Relaxed point defects in AsSb2Ga3 (Cmc21)

Each is one defect in a periodic cell, named by the atoms that it adds and removes. Nearby atoms may have rearranged, and its site needn't be the most stable one. Unless it was free, the lattice is the bulk crystal's, which may come from another functional.

One As vacancy (As7Ga24Sb16, charge -3), loosely relaxed in r2SCAN+rVV10:
47
Lattice="0 -7.2571 6.9157 0 -7.2571 -6.9157 12.5753 0 0" pbc="T T T"
As 6.295 -9.803 -4.344
Sb 1.904 -9.48 -4.305
Sb 10.674 -9.469 -4.297
Sb 4.226 -6.038 -4.34
Sb 8.375 -6.023 -4.332
Ga 1.642 -5.452 -3.712
Ga 10.97 -5.428 -3.706
Ga 4.297 -8.574 -3.581
Ga 8.289 -8.56 -3.572
Ga 6.294 -4.722 -3.369
Ga 0.009 -7.527 -3.344
Sb 2.009 -4.816 -0.97
Sb 10.537 -4.824 -0.955
Sb 1.967 -12.116 -0.854
As 6.284 -12.038 -0.894
Sb 4.2 -8.477 -0.9
Sb 8.37 -8.469 -0.893
As 12.573 -8.34 -0.869
As 6.272 -4.795 -0.875
Sb 4.194 -1.216 -0.877
Sb 8.375 -1.216 -0.874
Sb 10.606 -12.122 -0.849
As 12.57 -1.009 -0.826
Ga 4.269 -13.192 -0.077
Ga 8.303 -13.192 -0.073
Ga 4.224 -5.951 -0.089
Ga 8.316 -5.943 -0.078
Ga 1.947 -9.601 -0.049
Ga 10.625 -9.603 -0.043
Ga 1.914 -2.329 -0.047
Ga 10.651 -2.336 -0.037
Ga 6.286 -9.773 0.089
Ga 6.285 -2.534 0.082
Ga 12.565 -6.124 0.169
Ga 0.01 -13.377 0.716
Sb 1.971 -9.905 2.606
Sb 10.598 -9.9 2.614
As 6.287 -9.7 2.59
As 0.01 -6.093 2.63
Sb 4.133 -6.056 2.567
Sb 8.453 -6.046 2.571
Ga 4.199 -8.628 3.389
Ga 8.378 -8.625 3.39
Ga 1.95 -4.798 3.427
Ga 10.652 -4.795 3.431
Ga 6.294 -4.821 3.531
Ga 0.002 -8.403 3.603

One As vacancy (As7Ga24Sb16, charge +1), loosely relaxed in r2SCAN+rVV10:
47
Lattice="0 -7.2571 6.9157 0 -7.2571 -6.9157 12.5753 0 0" pbc="T T T"
As 6.292 -9.79 -4.319
Sb 1.963 -9.509 -4.308
Sb 10.621 -9.491 -4.305
Sb 4.146 -6.03 -4.294
Sb 8.427 -6.029 -4.296
Ga 4.319 -8.559 -3.535
Ga 8.27 -8.552 -3.534
Ga 1.665 -5.155 -3.467
Ga 10.945 -5.147 -3.504
Ga 0.02 -7.819 -3.362
Ga 6.3 -4.695 -3.328
Sb 2.145 -12.042 -0.874
Sb 10.41 -12.029 -0.879
Sb 4.236 -8.505 -0.88
Sb 8.332 -8.498 -0.882
As 0.005 -8.343 -0.879
Sb 10.538 -4.858 -0.857
As 6.283 -4.794 -0.864
Sb 4.222 -1.239 -0.876
Sb 8.337 -1.24 -0.874
As 12.567 -1.229 -0.892
As 6.28 -12.072 -0.844
Sb 2.032 -4.854 -0.83
Ga 12.558 -13.394 -0.426
Ga 4.307 -6.009 -0.081
Ga 8.272 -6.001 -0.076
Ga 4.322 -13.278 -0.009
Ga 8.243 -13.275 -0.011
Ga 1.971 -9.548 -0.033
Ga 10.606 -9.535 -0.038
Ga 1.999 -2.336 -0.026
Ga 10.567 -2.341 -0.025
Ga 6.29 -9.821 0.126
Ga 6.284 -2.562 0.122
Ga 12.568 -6.16 0.225
Sb 2.006 -9.817 2.597
Sb 10.571 -9.802 2.59
As 6.292 -9.705 2.596
Sb 4.165 -6.048 2.562
Sb 8.419 -6.045 2.569
As 0 -6.081 2.674
Ga 4.247 -8.593 3.402
Ga 8.335 -8.587 3.407
Ga 1.968 -4.826 3.398
Ga 10.616 -4.802 3.395
Ga 0.002 -8.39 3.546
Ga 6.295 -4.804 3.571

One As vacancy (As7Ga24Sb16, charge -1), loosely relaxed in r2SCAN+rVV10:
47
Lattice="0 -7.2571 6.9157 0 -7.2571 -6.9157 12.5753 0 0" pbc="T T T"
Sb 1.82 -9.437 -4.356
Sb 4.183 -6.019 -4.375
As 6.218 -9.793 -4.337
Sb 10.501 -9.601 -4.283
Sb 8.378 -6.039 -4.284
Ga 1.601 -5.198 -4.033
Ga 4.216 -8.556 -3.597
Ga 8.191 -8.565 -3.52
Ga 10.917 -5.384 -3.42
Ga 12.264 -7.75 -3.348
Ga 6.28 -4.7 -3.342
Sb 1.958 -4.887 -1.129
Sb 2.147 -12.033 -0.953
As 6.356 -12.051 -0.878
Sb 4.237 -8.471 -0.936
Sb 8.375 -8.491 -0.853
As 12.534 -8.361 -0.881
As 6.295 -4.789 -0.867
Sb 4.196 -1.238 -0.903
Sb 10.532 -4.818 -0.82
Sb 8.364 -1.222 -0.849
As 0.029 -1.01 -0.772
Sb 10.686 -12.159 -0.71
Ga 4.24 -5.958 -0.174
Ga 4.352 -13.226 -0.098
Ga 1.984 -9.542 -0.112
Ga 1.922 -2.401 -0.103
Ga 8.351 -13.224 -0.019
Ga 10.62 -9.626 0.023
Ga 8.304 -5.976 -0.021
Ga 10.637 -2.293 -0.014
Ga 6.29 -9.793 0.095
Ga 6.28 -2.539 0.096
Ga 0.004 -6.155 0.176
Ga 0.328 -13.312 0.559
Sb 2.003 -9.763 2.534
Sb 4.147 -6.024 2.491
As 6.294 -9.702 2.581
As 0.026 -6.1 2.633
Sb 8.45 -6.071 2.634
Sb 10.621 -9.916 2.678
Ga 4.246 -8.576 3.367
Ga 8.373 -8.644 3.424
Ga 1.956 -4.767 3.354
Ga 10.677 -4.881 3.529
Ga 6.289 -4.812 3.54
Ga 0.01 -8.366 3.643

One As vacancy (As7Ga24Sb16, charge -2, atomic moments summing to 0.6 μB), loosely relaxed in r2SCAN+rVV10:
47
Lattice="0 -7.2571 6.9157 0 -7.2571 -6.9157 12.5753 0 0" pbc="T T T"
Sb 4.183 -6.022 -4.359
As 6.26 -9.795 -4.342
Sb 1.873 -9.46 -4.328
Sb 10.609 -9.517 -4.285
Sb 8.377 -6.028 -4.304
Ga 1.537 -5.401 -3.901
Ga 4.267 -8.552 -3.583
Ga 8.245 -8.561 -3.549
Ga 10.929 -5.378 -3.52
Ga 6.276 -4.711 -3.359
Ga 12.444 -7.628 -3.339
Sb 1.981 -4.85 -1.056
Sb 2.063 -12.072 -0.908
As 6.323 -12.043 -0.886
Sb 4.22 -8.468 -0.914
Sb 8.373 -8.484 -0.876
As 12.556 -8.349 -0.869
As 6.282 -4.793 -0.873
Sb 10.533 -4.82 -0.867
Sb 4.197 -1.224 -0.892
Sb 8.375 -1.22 -0.861
Sb 10.647 -12.14 -0.782
As 0.023 -1.017 -0.814
Ga 4.316 -13.21 -0.087
Ga 1.97 -9.573 -0.075
Ga 8.305 -5.966 -0.051
Ga 4.226 -5.948 -0.13
Ga 1.926 -2.371 -0.071
Ga 8.33 -13.208 -0.044
Ga 10.627 -9.612 -0.01
Ga 10.656 -2.307 -0.026
Ga 6.288 -9.781 0.094
Ga 6.284 -2.536 0.086
Ga 0.007 -6.138 0.179
Ga 0.182 -13.356 0.611
Sb 4.135 -6.036 2.529
Sb 1.982 -9.869 2.572
Sb 10.604 -9.897 2.646
As 6.286 -9.697 2.588
As 0.023 -6.1 2.634
Sb 8.452 -6.051 2.601
Ga 4.207 -8.603 3.376
Ga 8.371 -8.624 3.406
Ga 1.954 -4.783 3.394
Ga 6.29 -4.814 3.535
Ga 10.671 -4.833 3.475
Ga 0.017 -8.395 3.611

One As vacancy (As7Ga24Sb16, charge -4, atomic moments summing to 0.6 μB), loosely relaxed in r2SCAN+rVV10:
47
Lattice="0 -7.2571 6.9157 0 -7.2571 -6.9157 12.5753 0 0" pbc="T T T"
As 6.295 -9.728 -4.341
Sb 1.941 -9.552 -4.312
Sb 10.644 -9.538 -4.31
Sb 4.121 -5.979 -4.298
Sb 8.472 -5.965 -4.305
Ga 11.168 -5.366 -3.751
Ga 1.433 -5.383 -3.75
Ga 4.277 -8.518 -3.585
Ga 8.308 -8.505 -3.583
Ga 0.019 -7.666 -3.412
Ga 6.295 -4.762 -3.399
Sb 2.007 -4.856 -0.988
Sb 10.546 -4.861 -0.981
As 6.276 -12.046 -0.87
Sb 4.204 -8.482 -0.901
Sb 8.369 -8.472 -0.9
As -0.001 -8.373 -0.881
As 6.279 -4.79 -0.885
Sb 4.188 -1.217 -0.871
Sb 8.381 -1.213 -0.874
Sb 1.952 -12.134 -0.837
Sb 10.609 -12.137 -0.837
As 12.574 -1.051 -0.842
Ga 4.237 -5.95 -0.087
Ga 8.317 -5.942 -0.078
Ga 1.915 -2.381 -0.056
Ga 10.655 -2.381 -0.053
Ga 4.251 -13.198 -0.038
Ga 8.309 -13.195 -0.042
Ga 1.951 -9.606 -0.03
Ga 10.623 -9.608 -0.032
Ga 6.288 -9.775 0.102
Ga 6.287 -2.527 0.081
Ga 12.566 -6.153 0.167
Ga -0.001 -13.451 0.748
Sb 2.021 -9.84 2.618
Sb 10.556 -9.842 2.615
As 6.29 -9.708 2.604
As 0.004 -6.095 2.632
Sb 4.186 -6.028 2.572
Sb 8.399 -6.021 2.576
Ga 4.233 -8.575 3.391
Ga 8.352 -8.577 3.384
Ga 1.965 -4.833 3.439
Ga 10.624 -4.824 3.438
Ga 0.002 -8.395 3.581
Ga 6.291 -4.738 3.553

One Sb vacancy (As8Ga24Sb15, charge -3), loosely relaxed in r2SCAN+rVV10:
47
Lattice="0 -7.2571 6.9157 0 -7.2571 -6.9157 12.5753 0 0" pbc="T T T"
Sb 10.527 -9.753 -4.363
Sb 8.368 -6.044 -4.365
Sb 2.257 -9.474 -4.292
As 6.11 -9.505 -4.294
As 0.048 -6.095 -4.326
Ga 2.495 -5.442 -3.773
Ga 8.278 -8.579 -3.596
Ga 5.896 -5.279 -3.564
Ga 4.336 -7.559 -3.524
Ga 10.62 -4.914 -3.544
Ga 0.02 -8.379 -3.401
Sb 2.106 -4.839 -0.986
As 6.221 -4.767 -0.958
Sb 10.506 -12.113 -0.918
Sb 8.316 -8.472 -0.911
As 0.007 -8.413 -0.88
Sb 4.2 -8.405 -0.903
Sb 10.504 -4.874 -0.885
As 0.015 -1.174 -0.87
Sb 8.305 -1.224 -0.892
Sb 2.136 -12.137 -0.817
As 6.186 -12.054 -0.84
Sb 4.2 -1.053 -0.789
Ga 8.234 -13.192 -0.098
Ga 10.574 -9.587 -0.085
Ga 8.188 -5.95 -0.091
Ga 10.574 -2.351 -0.099
Ga 1.997 -9.616 -0.045
Ga 4.29 -5.942 0.025
Ga 2.022 -2.361 -0.023
Ga -0.001 -13.414 0.106
Ga 6.237 -9.794 0.105
Ga 0.074 -6.141 0.085
Ga 6.199 -2.525 0.131
Ga 4.326 -13.11 0.672
As 6.149 -9.963 2.604
Sb 2.152 -9.886 2.612
Sb 10.492 -9.633 2.575
As 0.124 -6.122 2.586
Sb 8.251 -6.065 2.574
Sb 4.25 -6.014 2.64
Ga 10.607 -5.036 3.344
Ga 8.134 -8.665 3.384
Ga 4.294 -8.563 3.461
Ga 2.051 -4.799 3.456
Ga 0.106 -8.444 3.557
Ga 6.257 -4.565 3.61

One Sb vacancy (As8Ga24Sb15, charge +1), loosely relaxed in r2SCAN+rVV10:
47
Lattice="0 -7.2571 6.9157 0 -7.2571 -6.9157 12.5753 0 0" pbc="T T T"
Sb 10.513 -9.742 -4.334
As 6.177 -9.579 -4.294
Sb 2.179 -9.515 -4.293
As 0.005 -6.137 -4.315
Sb 8.361 -6.072 -4.333
Ga 4.343 -7.886 -3.645
Ga 8.286 -8.592 -3.525
Ga 2.031 -4.977 -3.485
Ga 10.617 -4.861 -3.479
Ga 12.567 -8.4 -3.346
Ga 6.211 -4.892 -3.329
Sb 4.228 -8.435 -0.963
Sb 10.506 -12.14 -0.879
Sb 8.359 -8.503 -0.872
As 12.555 -8.43 -0.859
Sb 10.509 -4.87 -0.85
Sb 8.345 -1.25 -0.884
As 0 -1.181 -0.867
Sb 1.998 -12.063 -0.828
As 6.329 -12.006 -0.847
Sb 2.097 -4.879 -0.845
As 6.262 -4.801 -0.849
Sb 4.22 -1.303 -0.839
Ga 4.286 -13.247 -0.455
Ga 8.276 -13.275 -0.053
Ga 2.006 -9.54 -0.065
Ga 8.258 -6.008 -0.063
Ga 10.592 -2.37 -0.056
Ga 10.591 -9.64 -0.049
Ga 4.32 -6.02 0.026
Ga 1.955 -2.359 -0.007
Ga 12.546 -13.464 0.131
Ga 6.257 -9.753 0.113
Ga 0.005 -6.191 0.118
Ga 6.321 -2.548 0.17
As 6.207 -9.855 2.585
Sb 2.117 -9.717 2.566
Sb 10.5 -9.628 2.583
As 0.078 -6.106 2.6
Sb 8.287 -6.055 2.584
Sb 4.236 -6.024 2.646
Ga 8.191 -8.606 3.403
Ga 4.313 -8.546 3.426
Ga 10.597 -5.004 3.382
Ga 2.027 -4.82 3.423
Ga 0.039 -8.376 3.579
Ga 6.265 -4.623 3.576

One Sb vacancy (As8Ga24Sb15, charge -1), loosely relaxed in r2SCAN+rVV10:
47
Lattice="0 -7.2571 6.9157 0 -7.2571 -6.9157 12.5753 0 0" pbc="T T T"
Sb 10.43 -9.734 -4.361
Sb 8.377 -6.061 -4.407
Sb 1.996 -9.676 -4.322
As 6.001 -9.482 -4.336
As 0.028 -6.118 -4.321
Ga 8.165 -8.576 -3.581
Ga 3.931 -7.935 -3.638
Ga 2.421 -5.515 -3.601
Ga 10.625 -4.881 -3.517
Ga 6.356 -4.693 -3.458
Ga 12.481 -8.38 -3.369
Sb 4.195 -8.425 -0.975
Sb 2.087 -4.862 -0.958
As 6.206 -12.054 -0.866
Sb 10.557 -12.117 -0.909
Sb 8.353 -8.457 -0.927
As 0.017 -8.44 -0.862
Sb 10.543 -4.871 -0.874
As 6.24 -4.761 -0.948
As 0.005 -1.181 -0.881
Sb 8.312 -1.211 -0.893
Sb 4.185 -1.053 -0.773
Sb 2.228 -12.188 -0.706
Ga 8.265 -13.174 -0.146
Ga 10.59 -9.609 -0.083
Ga 8.25 -5.952 -0.112
Ga 2.002 -2.372 -0.063
Ga 10.574 -2.349 -0.093
Ga 6.286 -9.78 0.01
Ga 2.015 -9.643 -0.035
Ga 4.273 -5.977 -0.033
Ga 0.043 -13.435 0.114
Ga 0.075 -6.184 0.124
Ga 6.195 -2.498 0.1
Ga 4.496 -13.178 0.771
As 6.218 -9.704 2.519
Sb 8.276 -5.977 2.543
Sb 2.179 -9.946 2.615
Sb 10.49 -9.626 2.563
As 0.111 -6.163 2.622
Sb 4.255 -6.028 2.585
Ga 8.216 -8.521 3.385
Ga 10.621 -5.006 3.357
Ga 4.254 -8.523 3.477
Ga 2.072 -4.932 3.532
Ga 0.106 -8.487 3.553
Ga 6.217 -4.554 3.578

One Sb vacancy (As8Ga24Sb15, charge -2, atomic moments summing to 0.6 μB), loosely relaxed in r2SCAN+rVV10:
47
Lattice="0 -7.2571 6.9157 0 -7.2571 -6.9157 12.5753 0 0" pbc="T T T"
Sb 10.486 -9.745 -4.354
Sb 8.355 -6.044 -4.374
Sb 2.17 -9.535 -4.283
As 6.047 -9.474 -4.316
As 0.02 -6.104 -4.3
Ga 4.108 -7.554 -3.65
Ga 8.226 -8.574 -3.602
Ga 2.377 -5.395 -3.59
Ga 5.921 -5.116 -3.646
Ga 10.599 -4.896 -3.517
Ga 12.549 -8.385 -3.374
Sb 4.207 -8.395 -0.978
As 6.22 -4.775 -1.003
Sb 10.546 -12.126 -0.907
As 6.248 -12.038 -0.86
Sb 8.345 -8.465 -0.926
As 0.012 -8.437 -0.86
Sb 10.516 -4.881 -0.867
Sb 2.097 -4.85 -0.912
As 0.011 -1.178 -0.862
Sb 8.31 -1.231 -0.899
Sb 4.215 -1.107 -0.804
Sb 2.196 -12.161 -0.733
Ga 8.277 -13.208 -0.103
Ga 10.583 -9.609 -0.074
Ga 8.195 -5.95 -0.11
Ga 10.575 -2.359 -0.088
Ga 2.028 -9.615 -0.039
Ga 4.313 -5.962 0.01
Ga 2.011 -2.358 -0.017
Ga 0.033 -13.429 0.133
Ga 6.267 -9.767 0.061
Ga 0.063 -6.175 0.118
Ga 6.219 -2.553 0.122
Ga 4.471 -13.199 0.613
Sb 2.17 -9.896 2.616
As 6.195 -9.885 2.555
Sb 10.499 -9.627 2.578
As 0.122 -6.134 2.615
Sb 4.257 -6.031 2.624
Sb 8.254 -6.023 2.557
Ga 8.167 -8.608 3.377
Ga 10.61 -5.023 3.354
Ga 4.309 -8.562 3.452
Ga 2.075 -4.852 3.51
Ga 0.107 -8.452 3.569
Ga 6.233 -4.549 3.586

One Sb vacancy (As8Ga24Sb15, charge -4, atomic moments summing to 0.6 μB), loosely relaxed in r2SCAN+rVV10:
47
Lattice="0 -7.2571 6.9157 0 -7.2571 -6.9157 12.5753 0 0" pbc="T T T"
Sb 10.527 -9.682 -4.356
As 6.152 -9.585 -4.291
Sb 2.219 -9.542 -4.302
As 0.133 -6.045 -4.302
Sb 8.24 -5.986 -4.309
Ga 2.673 -5.357 -3.78
Ga 4.334 -7.63 -3.707
Ga 8.254 -8.533 -3.597
Ga 5.652 -5.155 -3.568
Ga 10.6 -4.98 -3.579
Ga 0.045 -8.335 -3.411
Sb 4.212 -8.419 -0.974
Sb 2.108 -4.865 -0.994
Sb 10.505 -12.135 -0.884
Sb 8.328 -8.482 -0.91
As 0.012 -8.425 -0.887
Sb 10.503 -4.876 -0.899
As 6.23 -4.786 -0.948
As 0.023 -1.169 -0.868
Sb 8.307 -1.222 -0.876
Sb 2.163 -12.148 -0.809
As 6.167 -12.074 -0.812
Sb 4.213 -1.113 -0.808
Ga 10.583 -9.603 -0.073
Ga 8.196 -5.955 -0.081
Ga 10.582 -2.349 -0.098
Ga 8.215 -13.196 -0.047
Ga 2.023 -9.611 -0.044
Ga 4.298 -5.973 0.016
Ga 2.019 -2.399 -0.032
Ga 0.032 -13.414 0.136
Ga 6.228 -9.786 0.104
Ga 0.066 -6.148 0.083
Ga 6.221 -2.575 0.141
Ga 4.326 -13.219 0.715
As 6.192 -9.88 2.599
Sb 2.127 -9.832 2.61
Sb 10.493 -9.667 2.589
As 0.072 -6.11 2.589
Sb 4.24 -6.015 2.636
Sb 8.295 -6.045 2.584
Ga 8.173 -8.615 3.39
Ga 4.295 -8.546 3.441
Ga 10.604 -4.962 3.373
Ga 2.023 -4.825 3.459
Ga 0.073 -8.417 3.554
Ga 6.268 -4.608 3.628

One Ga vacancy (As8Ga23Sb16, charge -3), relaxed in r2SCAN+rVV10:
47
Lattice="0 -7.2571 6.9157 0 -7.2571 -6.9157 12.5753 0 0" pbc="T T T"
As 0.008 -6.111 -4.528
Sb 10.566 -9.647 -4.35
Sb 4.186 -6.012 -4.357
Sb 8.396 -6.011 -4.361
Sb 2.015 -9.652 -4.348
As 6.293 -9.717 -4.337
Ga 4.277 -8.529 -3.547
Ga 8.304 -8.526 -3.549
Ga 1.88 -4.956 -3.501
Ga 10.705 -4.957 -3.51
Ga 6.29 -4.736 -3.376
Ga 0.003 -8.209 -3.319
As 6.283 -12.059 -0.867
Sb 4.201 -8.496 -0.89
Sb 8.374 -8.489 -0.892
Sb 2.063 -4.841 -0.856
As 6.284 -4.785 -0.877
Sb 10.516 -4.846 -0.864
Sb 4.193 -1.202 -0.856
Sb 8.383 -1.202 -0.863
Sb 1.773 -12.265 -0.779
Sb 10.792 -12.264 -0.782
As 0.004 -8.43 -0.836
As -0.001 -0.922 -0.821
Ga 4.184 -13.148 -0.124
Ga 8.384 -13.146 -0.131
Ga 1.975 -9.734 -0.111
Ga 10.602 -9.728 -0.114
Ga 4.294 -5.99 -0.05
Ga 8.279 -5.983 -0.056
Ga 1.873 -2.31 -0.103
Ga 10.703 -2.313 -0.108
Ga 6.288 -9.798 0.082
Ga 0.001 -6.188 0.143
Ga 6.288 -2.513 0.085
Sb 2.051 -9.694 2.56
As 6.288 -9.717 2.584
Sb 10.53 -9.693 2.559
As 0.002 -6.108 2.611
Sb 4.198 -6.018 2.597
Sb 8.379 -6.022 2.592
Ga 4.277 -8.54 3.408
Ga 8.301 -8.544 3.403
Ga 1.961 -4.874 3.504
Ga 10.612 -4.871 3.502
Ga 0.002 -8.376 3.645
Ga 6.289 -4.714 3.566

One Ga vacancy (As8Ga23Sb16, charge -2, atomic moments summing to 0.6 μB), loosely relaxed in r2SCAN+rVV10:
47
Lattice="0 -7.2571 6.9157 0 -7.2571 -6.9157 12.5753 0 0" pbc="T T T"
As 0.015 -6.115 -4.508
Sb 4.206 -6.017 -4.355
Sb 8.38 -6.01 -4.354
Sb 2.032 -9.667 -4.338
As 6.292 -9.722 -4.336
Sb 10.549 -9.653 -4.337
Ga 4.284 -8.535 -3.545
Ga 8.293 -8.531 -3.548
Ga 1.907 -4.961 -3.502
Ga 10.691 -4.967 -3.509
Ga 6.29 -4.734 -3.362
Ga 0.006 -8.247 -3.319
As 6.281 -12.039 -0.873
Sb 4.186 -8.496 -0.894
Sb 8.389 -8.497 -0.898
Sb 2.04 -4.818 -0.867
As 6.286 -4.801 -0.869
Sb 10.536 -4.828 -0.874
Sb 4.207 -1.203 -0.863
Sb 8.365 -1.204 -0.867
As 12.568 -0.914 -0.85
Sb 1.773 -12.288 -0.791
Sb 10.779 -12.284 -0.804
As 0.007 -8.426 -0.841
Ga 4.202 -13.145 -0.115
Ga 8.363 -13.147 -0.117
Ga 1.971 -9.723 -0.091
Ga 10.615 -9.715 -0.092
Ga 4.274 -5.973 -0.053
Ga 8.301 -5.973 -0.059
Ga 1.895 -2.268 -0.08
Ga 10.678 -2.28 -0.082
Ga 6.288 -9.773 0.086
Ga 0.002 -6.169 0.14
Ga 6.286 -2.524 0.095
Sb 2.058 -9.687 2.569
As 6.287 -9.719 2.583
Sb 10.523 -9.692 2.569
As 0.002 -6.105 2.591
Sb 4.201 -6.023 2.588
Sb 8.375 -6.028 2.585
Ga 4.287 -8.544 3.406
Ga 8.291 -8.55 3.402
Ga 1.966 -4.904 3.494
Ga 10.607 -4.897 3.483
Ga 0 -8.368 3.616
Ga 6.288 -4.723 3.563

One interstitial As atom (As9Ga24Sb16, charge +1), relaxed in r2SCAN+rVV10:
49
Lattice="0 -7.2571 6.9157 0 -7.2571 -6.9157 12.5753 0 0" pbc="T T T"
As 5.24 -7.328 -5.299
Sb 4.096 -5.083 -4.611
Sb 1.992 -9.734 -4.335
Sb 10.546 -9.657 -4.313
As 12.523 -6.151 -4.304
Sb 8.319 -6.1 -4.322
Ga 4.343 -8.883 -3.624
Ga 8.292 -8.605 -3.49
Ga 10.554 -4.966 -3.49
Ga 1.802 -4.876 -3.435
Ga 0.004 -8.361 -3.281
Ga 6.377 -4.619 -3.346
Sb 4.242 -8.512 -0.979
Sb 1.897 -12.084 -0.928
Sb 10.486 -12.143 -0.863
As 6.374 -12.019 -0.907
Sb 8.4 -8.504 -0.868
As 6.297 -4.88 -0.898
Sb 10.517 -4.859 -0.867
Sb 8.332 -1.263 -0.881
As 12.528 -1.177 -0.86
As 0.005 -8.437 -0.822
Sb 2.05 -4.883 -0.835
Sb 4.195 -1.271 -0.718
Ga 4.244 -12.973 -0.293
Ga 4.301 -6.037 -0.095
Ga 8.305 -6.018 -0.076
Ga 8.257 -13.304 -0.028
Ga 10.611 -9.654 -0.033
Ga 2.016 -9.586 -0.019
Ga 1.893 -2.386 -0.031
Ga 10.56 -2.373 -0.032
Ga 12.513 -13.481 0.149
Ga 6.309 -9.771 0.102
Ga 12.545 -6.196 0.128
Ga 6.344 -2.682 0.118
Sb 10.571 -9.751 2.592
As 6.409 -9.632 2.595
Sb 8.459 -6.087 2.554
As 12.537 -6.122 2.588
Sb 4.234 -6.041 2.57
As 6.447 -2.723 2.591
Sb 2.063 -9.595 2.66
Ga 4.382 -8.503 3.422
Ga 8.404 -8.531 3.398
Ga 1.943 -4.969 3.357
Ga 10.616 -4.878 3.421
Ga 12.545 -8.33 3.592
Ga 6.399 -4.908 3.567

One interstitial As atom (As9Ga24Sb16, charge +3), loosely relaxed in r2SCAN+rVV10:
49
Lattice="0 -7.2571 6.9157 0 -7.2571 -6.9157 12.5753 0 0" pbc="T T T"
As 2.309 -7.309 -5.99
Sb 4.262 -6.043 -4.375
Sb 2.058 -9.674 -4.279
As 6.323 -9.717 -4.301
Sb 10.48 -9.684 -4.318
As 0.001 -6.137 -4.323
Sb 8.385 -6.034 -4.33
Ga 4.355 -8.567 -3.47
Ga 8.283 -8.524 -3.484
Ga 1.992 -4.901 -3.53
Ga 10.613 -4.865 -3.483
Ga 12.514 -8.381 -3.31
Ga 6.432 -4.655 -3.302
Sb 2.06 -12.12 -0.878
Sb 10.448 -12.063 -0.905
As 6.448 -11.958 -0.902
Sb 8.363 -8.457 -0.859
As 12.559 -8.459 -0.85
Sb 2.103 -5.043 -0.913
Sb 10.56 -4.865 -0.861
As 6.314 -4.771 -0.863
Sb 8.373 -1.231 -0.875
Sb 4.239 -8.515 -0.849
As 0.005 -1.196 -0.844
Sb 4.266 -1.221 -0.842
Ga 4.482 -13.101 -0.163
Ga 4.384 -6.025 -0.053
Ga 8.297 -5.968 -0.071
Ga 1.927 -2.602 -0.092
Ga 8.299 -13.272 -0.033
Ga 1.979 -9.581 -0.017
Ga 10.579 -9.592 -0.017
Ga 10.579 -2.385 -0.019
Ga 12.399 -13.422 0.102
Ga 6.318 -9.757 0.148
Ga 12.56 -6.232 0.132
Ga 6.347 -2.547 0.177
Sb 2.028 -9.66 2.603
As 6.248 -9.717 2.627
Sb 10.503 -9.65 2.611
Sb 8.359 -6.066 2.558
As 12.553 -6.101 2.593
Sb 4.29 -6.011 2.576
Ga 4.247 -8.507 3.364
Ga 8.262 -8.545 3.418
Ga 2.006 -5.056 3.386
Ga 10.566 -4.918 3.384
Ga 12.567 -8.328 3.588
Ga 6.358 -4.703 3.558

One interstitial As atom (As9Ga24Sb16, charge -1), loosely relaxed in r2SCAN+rVV10:
49
Lattice="0 -7.2571 6.9157 0 -7.2571 -6.9157 12.5753 0 0" pbc="T T T"
Sb 3.063 -6.755 -4.608
As 6.301 -9.681 -4.427
Sb 8.237 -6.058 -4.399
Sb 10.535 -9.641 -4.323
As 12.318 -6.045 -4.262
Sb 1.999 -9.819 -4.248
Ga 8.275 -8.538 -3.548
Ga 10.359 -4.864 -3.528
Ga 4.298 -8.67 -3.435
Ga 6.29 -4.628 -3.441
Ga 12.572 -8.307 -3.321
Ga 1.717 -4.958 -3.318
As 6.563 -11.883 -1.075
As 6.291 -4.776 -0.952
Sb 2.187 -12.136 -0.898
Sb 10.658 -12.095 -0.864
Sb 8.408 -8.422 -0.917
Sb 10.564 -4.806 -0.9
Sb 8.455 -1.181 -0.902
Sb 4.309 -1.142 -0.866
Sb 4.276 -8.506 -0.821
As 0.068 -8.405 -0.839
Sb 2.088 -4.808 -0.761
As 0.079 -1.125 -0.815
Ga 4.638 -13.089 -0.236
Ga 8.39 -13.191 -0.115
Ga 10.633 -9.582 -0.079
Ga 4.339 -5.989 -0.073
Ga 8.321 -5.924 -0.149
Ga 2.025 -9.652 -0.016
Ga 6.354 -2.518 0.01
Ga 2.064 -2.286 0.041
Ga 10.673 -2.325 -0.037
Ga 0.023 -6.174 0.144
Ga 0.14 -13.407 0.198
Ga 6.374 -9.754 0.155
As 4.494 -11.912 1.883
Sb 8.429 -5.932 2.485
Sb 2.152 -9.754 2.64
As 6.484 -9.566 2.63
Sb 10.549 -9.642 2.568
As 12.531 -6.187 2.611
Sb 4.259 -6.017 2.572
Ga 4.395 -8.515 3.402
Ga 8.426 -8.362 3.386
Ga 1.935 -5.046 3.41
Ga 10.638 -4.863 3.416
Ga 6.373 -4.648 3.414
Ga 0.079 -8.416 3.609

One interstitial As atom (As9Ga24Sb16, charge -3), loosely relaxed in r2SCAN+rVV10:
49
Lattice="0 -7.2571 6.9157 0 -7.2571 -6.9157 12.5753 0 0" pbc="T T T"
As 6.225 -7.627 -5.196
Sb 2.157 -9.536 -4.377
Sb 10.413 -9.531 -4.359
As 12.568 -6.053 -4.381
Sb 8.532 -5.866 -4.158
Sb 4.005 -5.866 -4.119
Ga 4.599 -8.696 -3.653
Ga 7.982 -8.597 -3.647
Ga 1.808 -4.682 -3.523
Ga 10.738 -4.696 -3.526
Ga 0.001 -8.289 -3.409
Ga 6.268 -4.689 -3.375
Sb 4.282 -8.479 -0.984
Sb 8.313 -8.475 -0.972
Sb 2.154 -12.105 -0.906
Sb 10.454 -12.085 -0.892
As 0.017 -8.358 -0.928
Sb 2.042 -4.8 -0.885
Sb 10.545 -4.811 -0.883
As 6.303 -4.694 -0.878
Sb 4.266 -1.281 -0.935
Sb 8.353 -1.292 -0.908
As 0.017 -1.074 -0.907
As 6.296 -12.192 -0.722
Ga 2 -9.587 -0.162
Ga 10.597 -9.568 -0.145
Ga 4.348 -5.97 -0.139
Ga 8.246 -5.972 -0.111
Ga 1.998 -2.286 -0.105
Ga 10.618 -2.305 -0.089
Ga 0.016 -13.322 0.044
Ga 8.278 -13.34 0.135
Ga 6.291 -9.85 0.055
Ga 0.004 -6.124 0.113
Ga 4.335 -13.357 0.177
Ga 6.309 -2.529 0.393
As 6.26 -9.725 2.542
Sb 1.897 -9.534 2.487
Sb 10.623 -9.529 2.503
Sb 4.135 -6.157 2.532
Sb 8.421 -6.181 2.555
As 12.549 -5.872 2.575
As 6.343 -3.208 2.817
Ga 4.195 -8.638 3.337
Ga 8.317 -8.656 3.354
Ga 2.022 -4.77 3.374
Ga 10.505 -4.768 3.376
Ga 12.553 -8.082 3.542
Ga 6.277 -5.331 3.79
